Relaxed surfaces of Nb5BGe2 (I4/mcm)

Miller indices refer to the conventional cell with roughly a = 10.1 Å, c = 5.0 Å. A slab's termination, or an adsorbate's site, needn't be the most stable one. Unless it was free, the lattice is the bulk crystal's, which may come from another functional.

A (100) slab (4 B, 8 Ge and 20 Nb atoms), relaxed in RPBE with the first 20 atoms held:
32
Lattice="5.0041 0 0 0 10.0967 0 0 0 23.9121" pbc="T T F"
Nb 0 0.705 6.342
Nb 2.502 9.392 6.342
Ge 0 3.309 6.421
Ge 2.502 6.788 6.421
Nb 2.502 2.015 7.376
Nb 0 8.081 7.376
Nb 1.251 5.048 8.113
Nb 3.753 5.048 8.113
B 1.251 0 8.249
B 3.753 0 8.249
Nb 0 2.042 8.904
Nb 2.502 8.055 8.904
Ge 2.502 3.367 9.863
Ge 0 6.73 9.863
Nb 2.502 0.722 10.224
Nb 0 9.375 10.224
Nb 0 4.327 11.188
Nb 2.502 5.77 11.188
Ge 0 1.681 11.549
Ge 2.502 8.415 11.549
Nb 2.502 3.024 12.483
Nb 0 7.073 12.483
B 1.251 5.048 13.159
B 3.753 5.048 13.159
Nb 1.251 0 13.292
Nb 3.753 0 13.292
Nb 0 3.033 14.028
Nb 2.502 7.063 14.028
Ge 2.502 1.746 14.968
Ge 0 8.35 14.968
Nb 2.502 4.347 15.066
Nb 0 5.75 15.066

A (100) slab with H added as an adsorbate (4 B, 8 Ge, 1 H and 20 Nb atoms), relaxed in RPBE with the first 20 atoms held:
33
Lattice="5.0041 0 0 0 10.0967 0 0 0 23.9121" pbc="T T F"
Nb 0 0.705 6.342
Nb 2.502 9.392 6.342
Ge 0 3.309 6.421
Ge 2.502 6.788 6.421
Nb 2.502 2.015 7.376
Nb 0 8.081 7.376
Nb 1.251 5.048 8.113
Nb 3.753 5.048 8.113
B 1.251 0 8.249
B 3.753 0 8.249
Nb 0 2.042 8.904
Nb 2.502 8.055 8.904
Ge 2.502 3.367 9.863
Ge 0 6.73 9.863
Nb 2.502 0.722 10.224
Nb 0 9.375 10.224
Nb 0 4.327 11.188
Nb 2.502 5.77 11.188
Ge 0 1.681 11.549
Ge 2.502 8.415 11.549
Nb 2.517 3.086 12.5
Nb 4.985 7.144 12.472
B 1.04 5.077 13.162
B 3.962 5.06 13.18
Nb 1.257 0 13.304
Nb 3.753 0.019 13.26
Nb 2.47 7.06 14
Nb 0.024 3.018 14.066
Ge 2.549 1.744 14.949
Nb 2.484 4.353 14.997
Ge 4.979 8.386 14.959
Nb 4.989 5.811 15.133
H 0.561 4.013 15.777

A (100) slab with H added as an adsorbate (4 B, 8 Ge, 1 H and 20 Nb atoms), relaxed in RPBE with the first 20 atoms held:
33
Lattice="5.0041 0 0 0 10.0967 0 0 0 23.9121" pbc="T T F"
Nb 0 0.705 6.342
Nb 2.502 9.392 6.342
Ge 0 3.309 6.421
Ge 2.502 6.788 6.421
Nb 2.502 2.015 7.376
Nb 0 8.081 7.376
Nb 1.251 5.048 8.113
Nb 3.753 5.048 8.113
B 1.251 0 8.249
B 3.753 0 8.249
Nb 0 2.042 8.904
Nb 2.502 8.055 8.904
Ge 2.502 3.367 9.863
Ge 0 6.73 9.863
Nb 2.502 0.722 10.224
Nb 0 9.375 10.224
Nb 0 4.327 11.188
Nb 2.502 5.77 11.188
Ge 0 1.681 11.549
Ge 2.502 8.415 11.549
Nb 2.502 3.016 12.483
Nb 0 7.064 12.489
B 1.251 5.04 13.167
B 3.753 5.04 13.167
Nb 1.246 10.09 13.278
Nb 3.758 10.09 13.278
Nb 0 3.023 14.028
Nb 2.502 7.057 14.037
Ge 2.502 1.715 14.949
Ge 0 8.373 14.954
Nb 2.502 4.3 15.061
Nb 0 5.775 15.067
H 2.502 6.139 15.801

A (100) slab (4 B, 8 Ge and 20 Nb atoms), relaxed in RPBE with the first 20 atoms held:
32
Lattice="5.0041 0 0 0 10.0967 0 0 0 23.9121" pbc="T T F"
Nb 0 0.705 6.342
Nb 2.502 9.392 6.342
Ge 0 3.309 6.421
Ge 2.502 6.788 6.421
Nb 2.502 2.015 7.376
Nb 0 8.081 7.376
Nb 1.251 5.048 8.113
Nb 3.753 5.048 8.113
B 1.251 0 8.249
B 3.753 0 8.249
Nb 0 2.042 8.904
Nb 2.502 8.055 8.904
Ge 2.502 3.367 9.863
Ge 0 6.73 9.863
Nb 2.502 0.722 10.224
Nb 0 9.375 10.224
Nb 0 4.327 11.188
Nb 2.502 5.77 11.188
Ge 0 1.681 11.549
Ge 2.502 8.415 11.549
Nb 2.506 3.081 12.496
Nb 5 7.142 12.469
B 1.041 5.066 13.165
B 3.967 5.062 13.167
Nb 1.249 0.004 13.305
Nb 3.753 0.009 13.282
Nb 2.492 7.058 13.996
Nb 0.008 3.012 14.056
Ge 2.513 1.763 14.963
Nb 2.504 4.378 14.99
Ge 4.995 8.358 14.969
Nb 5 5.764 15.141

A (100) slab with N added as an adsorbate (4 B, 8 Ge, 1 N and 20 Nb atoms), relaxed in RPBE with the first 20 atoms held:
33
Lattice="5.0041 0 0 0 10.0967 0 0 0 23.9121" pbc="T T F"
Nb 0 0.705 6.342
Nb 2.502 9.392 6.342
Ge 0 3.309 6.421
Ge 2.502 6.788 6.421
Nb 2.502 2.015 7.376
Nb 0 8.081 7.376
Nb 1.251 5.048 8.113
Nb 3.753 5.048 8.113
B 1.251 0 8.249
B 3.753 0 8.249
Nb 0 2.042 8.904
Nb 2.502 8.055 8.904
Ge 2.502 3.367 9.863
Ge 0 6.73 9.863
Nb 2.502 0.722 10.224
Nb 0 9.375 10.224
Nb 0 4.327 11.188
Nb 2.502 5.77 11.188
Ge 0 1.681 11.549
Ge 2.502 8.415 11.549
Nb 2.505 2.959 12.475
Nb 0.024 7.041 12.469
B 1.466 5.045 13.194
B 3.525 5.049 13.187
Nb 1.236 10.092 13.223
Nb 3.726 0.012 13.336
Nb 4.944 3.05 14.014
Nb 2.561 7.099 14.047
Ge 2.315 1.685 14.946
Ge 0.029 8.381 14.938
Nb 0.048 5.776 15.011
Nb 2.572 4.243 15.232
N 4.443 4.145 15.892

A (100) slab with N added as an adsorbate (4 B, 8 Ge, 1 N and 20 Nb atoms), relaxed in RPBE with the first 20 atoms held:
33
Lattice="5.0041 0 0 0 10.0967 0 0 0 23.9121" pbc="T T F"
Nb 0 0.705 6.342
Nb 2.502 9.392 6.342
Ge 0 3.309 6.421
Ge 2.502 6.788 6.421
Nb 2.502 2.015 7.376
Nb 0 8.081 7.376
Nb 1.251 5.048 8.113
Nb 3.753 5.048 8.113
B 1.251 0 8.249
B 3.753 0 8.249
Nb 0 2.042 8.904
Nb 2.502 8.055 8.904
Ge 2.502 3.367 9.863
Ge 0 6.73 9.863
Nb 2.502 0.722 10.224
Nb 0 9.375 10.224
Nb 0 4.327 11.188
Nb 2.502 5.77 11.188
Ge 0 1.681 11.549
Ge 2.502 8.415 11.549
Nb 2.502 2.99 12.461
Nb 0 7.063 12.494
B 1.252 5.035 13.184
B 3.752 5.035 13.184
Nb 1.248 10.084 13.272
Nb 3.756 10.084 13.272
Nb 0 3.032 14.017
Nb 2.502 7.065 14.058
Ge 0 8.377 14.931
Ge 2.502 1.68 14.957
Nb 2.502 4.279 15.085
Nb 0 5.787 15.156
N 2.502 6.051 15.84
